Relaxed surfaces of Al2CTe (I-42d)

Miller indices refer to the conventional cell with roughly a = 5.5 Å, c = 10.1 Å. A slab's termination, or an adsorbate's site, needn't be the most stable one. Unless it was free, the lattice is the bulk crystal's, which may come from another functional.

A (101) slab with O added as an adsorbate (16 Al, 8 C, 1 O and 8 Te atoms), relaxed in r2SCAN with the first 19 atoms held:
33
Lattice="5.4531 0 0 0 11.4278 0 0 0 23.8445" pbc="T T F"
Te 0.415 0.09 5.896
Te 2.586 6.826 6.092
Al 1.017 8.971 6.457
C 2.54 3.169 7.831
Al 1.414 4.678 7.768
Al 4.303 10.461 7.911
C 5.393 8.841 8.018
Al 1.972 1.339 8.052
Al 4.587 7.057 8.202
Al 4.032 3.792 8.848
C 5.322 5.321 8.795
C 2.707 11.072 8.873
Al 1.396 9.605 9.184
Te 5.403 1.754 9.906
Te 2.642 7.418 9.978
Al 0.642 5.637 10.641
Al 3.369 0.191 10.703
Te 2.676 4.074 11.439
Te 5.369 9.838 11.367
Al 1.35 2.018 12.337
Al 4.002 7.603 12.262
C 5.423 6.249 12.385
C 2.604 0.515 12.508
C 5.22 2.716 13.222
Al 1.872 10.237 13.226
Al 4.716 4.627 13.258
Al 4.118 1.177 13.541
C 2.716 8.468 13.553
Al 1.219 7.077 13.81
Te 2.547 4.848 14.829
Al 4.187 8.733 14.773
O 0.035 7.675 14.945
Te 5.392 11.032 15.256

A (101) slab with O added as an adsorbate (16 Al, 8 C, 1 O and 8 Te atoms), relaxed in r2SCAN with the first 19 atoms held:
33
Lattice="5.4531 0 0 0 11.4278 0 0 0 23.8445" pbc="T T F"
Te 0.415 0.09 5.896
Te 2.586 6.826 6.092
Al 1.017 8.971 6.457
C 2.54 3.169 7.831
Al 1.414 4.678 7.768
Al 4.303 10.461 7.911
C 5.393 8.841 8.018
Al 1.972 1.339 8.052
Al 4.587 7.057 8.202
Al 4.032 3.792 8.848
C 5.322 5.321 8.795
C 2.707 11.072 8.873
Al 1.396 9.605 9.184
Te 5.403 1.754 9.906
Te 2.642 7.418 9.978
Al 0.642 5.637 10.641
Al 3.369 0.191 10.703
Te 2.676 4.074 11.439
Te 5.369 9.838 11.367
Al 4.017 7.682 12.2
Al 1.367 2.004 12.372
C 5.382 6.243 12.391
C 2.634 0.504 12.505
C 5.219 2.726 13.255
Al 4.631 4.635 13.283
Al 1.933 10.224 13.305
Al 4.185 1.117 13.524
C 2.681 8.393 13.517
Al 1.134 7.123 13.769
Al 3.786 7.608 14.895
O 0.02 7.712 14.978
Te 0.131 11.088 15.179
Te 2.819 5.215 15.263

A (101) slab with S added as an adsorbate (16 Al, 8 C, 1 S and 8 Te atoms), relaxed in r2SCAN with the first 19 atoms held:
33
Lattice="5.4531 0 0 0 11.4278 0 0 0 23.8445" pbc="T T F"
Te 0.415 0.09 5.896
Te 2.586 6.826 6.092
Al 1.017 8.971 6.457
C 2.54 3.169 7.831
Al 1.414 4.678 7.768
Al 4.303 10.461 7.911
C 5.393 8.841 8.018
Al 1.972 1.339 8.052
Al 4.587 7.057 8.202
Al 4.032 3.792 8.848
C 5.322 5.321 8.795
C 2.707 11.072 8.873
Al 1.396 9.605 9.184
Te 5.403 1.754 9.906
Te 2.642 7.418 9.978
Al 0.642 5.637 10.641
Al 3.369 0.191 10.703
Te 2.676 4.074 11.439
Te 5.369 9.838 11.367
Al 4.066 7.645 12.168
Al 1.254 2.021 12.315
C 5.402 6.226 12.435
C 2.54 0.497 12.481
Al 1.998 10.136 13.093
Al 4.606 4.624 13.316
C 5.25 2.729 13.397
C 2.728 8.382 13.416
Al 3.943 1.315 13.508
Al 1.225 7.091 13.714
Al 3.71 7.736 14.933
Te 2.84 5.322 15.308
Te 0.138 1.507 15.382
S 0.264 8.369 15.399

A (101) slab with S added as an adsorbate (16 Al, 8 C, 1 S and 8 Te atoms), relaxed in r2SCAN with the first 19 atoms held:
33
Lattice="5.4531 0 0 0 11.4278 0 0 0 23.8445" pbc="T T F"
Te 0.415 0.09 5.896
Te 2.586 6.826 6.092
Al 1.017 8.971 6.457
C 2.54 3.169 7.831
Al 1.414 4.678 7.768
Al 4.303 10.461 7.911
C 5.393 8.841 8.018
Al 1.972 1.339 8.052
Al 4.587 7.057 8.202
Al 4.032 3.792 8.848
C 5.322 5.321 8.795
C 2.707 11.072 8.873
Al 1.396 9.605 9.184
Te 5.403 1.754 9.906
Te 2.642 7.418 9.978
Al 0.642 5.637 10.641
Al 3.369 0.191 10.703
Te 2.676 4.074 11.439
Te 5.369 9.838 11.367
Al 4.019 7.625 12.239
Al 1.346 2.031 12.423
C 5.429 6.225 12.441
C 2.629 0.521 12.528
Al 4.73 4.487 13.161
Al 1.835 10.266 13.168
C 5.332 2.695 13.43
Al 4.17 1.221 13.52
C 2.616 8.464 13.532
Al 1.319 6.943 13.724
Al 3.948 8.775 14.863
Te 3.151 5.325 15.221
Te 5.39 10.886 15.248
S 5.006 7.018 15.737

A (101) slab with S added as an adsorbate (16 Al, 8 C, 1 S and 8 Te atoms), relaxed in r2SCAN with the first 19 atoms held:
33
Lattice="5.4531 0 0 0 11.4278 0 0 0 23.8445" pbc="T T F"
Te 0.415 0.09 5.896
Te 2.586 6.826 6.092
Al 1.017 8.971 6.457
C 2.54 3.169 7.831
Al 1.414 4.678 7.768
Al 4.303 10.461 7.911
C 5.393 8.841 8.018
Al 1.972 1.339 8.052
Al 4.587 7.057 8.202
Al 4.032 3.792 8.848
C 5.322 5.321 8.795
C 2.707 11.072 8.873
Al 1.396 9.605 9.184
Te 5.403 1.754 9.906
Te 2.642 7.418 9.978
Al 0.642 5.637 10.641
Al 3.369 0.191 10.703
Te 2.676 4.074 11.439
Te 5.369 9.838 11.367
Al 4.121 7.665 12.163
C 2.61 0.489 12.52
C 5.438 6.194 12.471
Al 1.408 2.063 12.657
Al 1.858 10.204 13.12
Al 4.607 4.567 13.308
C 2.664 8.428 13.335
Al 1.581 6.8 13.445
C 5.212 2.677 13.623
Al 4.038 1.117 13.697
S 1.219 2.777 14.837
Al 3.753 8.329 14.893
Te 5.31 10.505 15.278
Te 3.158 5.761 15.458

A (101) slab with S added as an adsorbate (16 Al, 8 C, 1 S and 8 Te atoms), relaxed in r2SCAN with the first 19 atoms held:
33
Lattice="5.4531 0 0 0 11.4278 0 0 0 23.8445" pbc="T T F"
Te 0.415 0.09 5.896
Te 2.586 6.826 6.092
Al 1.017 8.971 6.457
C 2.54 3.169 7.831
Al 1.414 4.678 7.768
Al 4.303 10.461 7.911
C 5.393 8.841 8.018
Al 1.972 1.339 8.052
Al 4.587 7.057 8.202
Al 4.032 3.792 8.848
C 5.322 5.321 8.795
C 2.707 11.072 8.873
Al 1.396 9.605 9.184
Te 5.403 1.754 9.906
Te 2.642 7.418 9.978
Al 0.642 5.637 10.641
Al 3.369 0.191 10.703
Te 2.676 4.074 11.439
Te 5.369 9.838 11.367
Al 4.067 7.662 12.215
Al 1.405 1.964 12.37
C 2.623 0.473 12.523
C 5.403 6.202 12.51
Al 4.684 4.445 13.108
Al 1.833 10.211 13.1
C 5.277 2.587 13.197
C 2.645 8.457 13.296
Al 4.094 1.124 13.63
Al 1.384 6.982 13.648
S 4.568 3.066 14.954
Al 3.433 8.531 15.041
Te 5.236 10.568 15.252
Te 2.182 6.579 16.142

A (101) slab with S added as an adsorbate (16 Al, 8 C, 1 S and 8 Te atoms), relaxed in r2SCAN with the first 19 atoms held:
33
Lattice="5.4531 0 0 0 11.4278 0 0 0 23.8445" pbc="T T F"
Te 0.415 0.09 5.896
Te 2.586 6.826 6.092
Al 1.017 8.971 6.457
C 2.54 3.169 7.831
Al 1.414 4.678 7.768
Al 4.303 10.461 7.911
C 5.393 8.841 8.018
Al 1.972 1.339 8.052
Al 4.587 7.057 8.202
Al 4.032 3.792 8.848
C 5.322 5.321 8.795
C 2.707 11.072 8.873
Al 1.396 9.605 9.184
Te 5.403 1.754 9.906
Te 2.642 7.418 9.978
Al 0.642 5.637 10.641
Al 3.369 0.191 10.703
Te 2.676 4.074 11.439
Te 5.369 9.838 11.367
Al 4.049 7.622 12.265
Al 1.289 1.99 12.403
C 5.381 6.155 12.446
C 2.613 0.529 12.469
Al 4.83 4.357 13.027
Al 1.959 10.22 13.09
C 2.634 8.38 13.346
C 5.316 2.604 13.504
Al 4.052 1.22 13.573
Al 1.353 6.892 13.566
Al 2.675 8.601 15.264
S 1.379 10.588 15.387
Te 4.313 10.879 15.845
Te 1.643 6.43 16.123

A (101) slab (16 Al, 8 C and 8 Te atoms), relaxed in r2SCAN with the first 19 atoms held:
32
Lattice="5.4531 0 0 0 11.4278 0 0 0 23.8445" pbc="T T F"
Te 0.415 0.09 5.896
Te 2.586 6.826 6.092
Al 1.017 8.971 6.457
C 2.54 3.169 7.831
Al 1.414 4.678 7.768
Al 4.303 10.461 7.911
C 5.393 8.841 8.018
Al 1.972 1.339 8.052
Al 4.587 7.057 8.202
Al 4.032 3.792 8.848
C 5.322 5.321 8.795
C 2.707 11.072 8.873
Al 1.396 9.605 9.184
Te 5.403 1.754 9.906
Te 2.642 7.418 9.978
Al 0.642 5.637 10.641
Al 3.369 0.191 10.703
Te 2.676 4.074 11.439
Te 5.369 9.838 11.367
Al 4.124 7.651 12.162
C 2.594 0.506 12.548
Al 1.304 2.035 12.495
C 5.435 6.182 12.474
Al 1.863 10.194 13.142
Al 4.697 4.487 13.289
C 2.669 8.413 13.328
Al 1.579 6.792 13.438
C 5.265 2.657 13.513
Al 4.139 1.147 13.575
Al 3.745 8.285 14.89
Te 5.321 10.423 15.255
Te 3.144 5.738 15.451

A (101) slab with H added as an adsorbate (16 Al, 8 C, 1 H and 8 Te atoms, net moment 1 μB), relaxed in r2SCAN with the first 19 atoms held:
33
Lattice="5.4531 0 0 0 11.4278 0 0 0 23.8445" pbc="T T F"
Te 0.415 0.09 5.896
Te 2.586 6.826 6.092
Al 1.017 8.971 6.457
C 2.54 3.169 7.831
Al 1.414 4.678 7.768
Al 4.303 10.461 7.911
C 5.393 8.841 8.018
Al 1.972 1.339 8.052
Al 4.587 7.057 8.202
Al 4.032 3.792 8.848
C 5.322 5.321 8.795
C 2.707 11.072 8.873
Al 1.396 9.605 9.184
Te 5.403 1.754 9.906
Te 2.642 7.418 9.978
Al 0.642 5.637 10.641
Al 3.369 0.191 10.703
Te 2.676 4.074 11.439
Te 5.369 9.838 11.367
Al 4.052 7.648 12.179
Al 1.297 2.032 12.349
C 5.406 6.197 12.423
C 2.599 0.542 12.522
Al 1.878 10.241 13.212
Al 4.585 4.591 13.288
C 2.683 8.462 13.416
C 5.279 2.688 13.546
Al 4.145 1.087 13.585
Al 1.329 7.028 13.627
H 0.334 2.675 14.528
Al 4.035 8.195 14.796
Te 5.334 10.672 15.216
Te 3.033 5.633 15.365

A (101) slab with H added as an adsorbate (16 Al, 8 C, 1 H and 8 Te atoms, net moment 1 μB), relaxed in r2SCAN with the first 19 atoms held:
33
Lattice="5.4531 0 0 0 11.4278 0 0 0 23.8445" pbc="T T F"
Te 0.415 0.09 5.896
Te 2.586 6.826 6.092
Al 1.017 8.971 6.457
C 2.54 3.169 7.831
Al 1.414 4.678 7.768
Al 4.303 10.461 7.911
C 5.393 8.841 8.018
Al 1.972 1.339 8.052
Al 4.587 7.057 8.202
Al 4.032 3.792 8.848
C 5.322 5.321 8.795
C 2.707 11.072 8.873
Al 1.396 9.605 9.184
Te 5.403 1.754 9.906
Te 2.642 7.418 9.978
Al 0.642 5.637 10.641
Al 3.369 0.191 10.703
Te 2.676 4.074 11.439
Te 5.369 9.838 11.367
Al 4.052 7.647 12.158
Al 1.304 2.036 12.35
C 5.424 6.222 12.417
C 2.581 0.529 12.521
Al 1.879 10.227 13.204
Al 4.593 4.637 13.297
C 5.176 2.702 13.35
C 2.716 8.456 13.413
Al 4.116 1.088 13.592
Al 1.344 7.022 13.647
H 0.173 7.676 14.801
Al 3.998 8.217 14.851
Te 5.296 10.718 15.233
Te 3.046 5.657 15.397
